Relaxed structures: Nb2CSe2

Sheets with different numbers of (0001) layers were taken from layered Nb2CSe2, stacked as in the bulk. Indices refer to the conventional cell of the ordered crystal (R-3m). Each sheet stands free in vacuum, and its atoms and in-plane lattice relaxed.

Nb2CSe2 (R-3m), relaxed in r2SCAN+rVV10 (our DFT code):
{"group": "R-3m", "cell": {"a": 3.326, "c": 27.423}, "sites": [["C", "3a", 0, 0, 0], ["Nb", "6c", 0, 0, 0.3756], ["Se", "6c", 0, 0, 0.2259]]}

Nb2CSe2 (R-3m), relaxed in rev-vdW-DF2 (CP2K):
{"group": "R-3m", "cell": {"a": 3.325, "c": 27.509}, "sites": [["C", "3a", 0, 0, 0], ["Nb", "6c", 0, 0, 0.3755], ["Se", "6c", 0, 0, 0.2254]]}

A sheet of Nb2CSe2 (R-3m), 2 layers, relaxed in r2SCAN+D3(BJ) (our DFT code):
10
Lattice="3.3207 0 0 -1.6603 2.8758 0 0 0 28.1618" pbc="T T F"
Se 1.66 0.959 6.615
Nb 0 1.917 8.399
C 0 0 9.558
Nb 1.66 0.959 10.721
Se 0 1.917 12.502
Se 0 0 15.66
Nb 1.66 0.959 17.441
C 0 1.917 18.604
Nb 0 0 19.763
Se 1.66 0.959 21.547

A sheet of Nb2CSe2 (R-3m), 2 layers, relaxed in rVV10 (our DFT code):
10
Lattice="3.3589 0 0 -1.6794 2.9089 0 0 0 28.1618" pbc="T T F"
Se 1.679 0.97 6.515
Nb 0 1.939 8.339
C 0 0 9.505
Nb 1.679 0.97 10.677
Se 0 1.939 12.499
Se 0 0 15.663
Nb 1.679 0.97 17.485
C 0 1.939 18.657
Nb 0 0 19.823
Se 1.679 0.97 21.647

A sheet of Nb2CSe2 (R-3m), 2 layers, relaxed in r2SCAN+rVV10 (our DFT code):
10
Lattice="3.3252 0 0 -1.6626 2.8797 0 0 0 28.1618" pbc="T T F"
Se 1.663 0.96 6.584
Nb 0 1.92 8.369
C 0 0 9.528
Nb 1.663 0.96 10.692
Se 0 1.92 12.475
Se 0 0 15.687
Nb 1.663 0.96 17.47
C 0 1.92 18.634
Nb 0 0 19.793
Se 1.663 0.96 21.577

A sheet of Nb2CSe2 (R-3m), 2 layers, relaxed in rev-vdW-DF2 (CP2K):
10
Lattice="3.3232 0 0 -1.6616 2.878 0 0 0 28.1618" pbc="T T F"
Se 1.662 0.959 6.544
Nb 0 1.919 8.356
C 0 0 9.514
Nb 1.662 0.959 10.676
Se 0 1.919 12.487
Se 0 0 15.675
Nb 1.662 0.959 17.486
C 0 1.919 18.648
Nb 0 0 19.805
Se 1.662 0.959 21.618

A sheet of Nb2CSe2 (R-3m), 3 layers, relaxed in r2SCAN+D3(BJ) (our DFT code):
15
Lattice="3.3208 0 0 -1.6604 2.8759 0 0 0 37.3438" pbc="T T F"
Se 1.66 0.959 6.686
Nb 0 1.917 8.471
C 0 0 9.63
Nb 1.66 0.959 10.793
Se 0 1.917 12.573
Se 0 0 15.731
Nb 1.66 0.959 17.512
C 0 1.917 18.672
Nb 0 0 19.832
Se 1.66 0.959 21.612
Se 0 1.917 24.77
Nb 0 0 26.55
C 1.66 0.959 27.714
Nb 0 1.917 28.873
Se 0 0 30.657

A sheet of Nb2CSe2 (R-3m), 3 layers, relaxed in rVV10 (our DFT code):
15
Lattice="3.3599 0 0 -1.68 2.9098 0 0 0 37.3438" pbc="T T F"
Se 1.68 0.97 6.53
Nb 0 1.94 8.353
C 0 0 9.52
Nb 1.68 0.97 10.691
Se 0 1.94 12.513
Se 0 0 15.682
Nb 1.68 0.97 17.504
C 0 1.94 18.672
Nb 0 0 19.84
Se 1.68 0.97 21.662
Se 0 1.94 24.831
Nb 0 0 26.653
C 1.68 0.97 27.824
Nb 0 1.94 28.99
Se 0 0 30.814

A sheet of Nb2CSe2 (R-3m), 3 layers, relaxed in r2SCAN+rVV10 (our DFT code):
15
Lattice="3.3258 0 0 -1.6629 2.8803 0 0 0 37.3438" pbc="T T F"
Se 1.663 0.96 6.625
Nb 0 1.92 8.409
C 0 0 9.568
Nb 1.663 0.96 10.732
Se 0 1.92 12.515
Se 0 0 15.728
Nb 1.663 0.96 17.511
C 0 1.92 18.672
Nb 0 0 19.832
Se 1.663 0.96 21.616
Se 0 1.92 24.829
Nb 0 0 26.612
C 1.663 0.96 27.776
Nb 0 1.92 28.935
Se 0 0 30.719

A sheet of Nb2CSe2 (R-3m), 3 layers, relaxed in rev-vdW-DF2 (CP2K):
15
Lattice="3.3249 0 0 -1.6625 2.8795 0 0 0 37.3438" pbc="T T F"
Se 1.662 0.96 6.598
Nb 0 1.92 8.41
C 0 0 9.567
Nb 1.662 0.96 10.729
Se 0 1.92 12.539
Se 0 0 15.703
Nb 1.662 0.96 17.513
C 0 1.92 18.672
Nb 0 0 19.83
Se 1.662 0.96 21.641
Se 0 1.92 24.805
Nb 0 0 26.615
C 1.662 0.96 27.776
Nb 0 1.92 28.933
Se 0 0 30.746
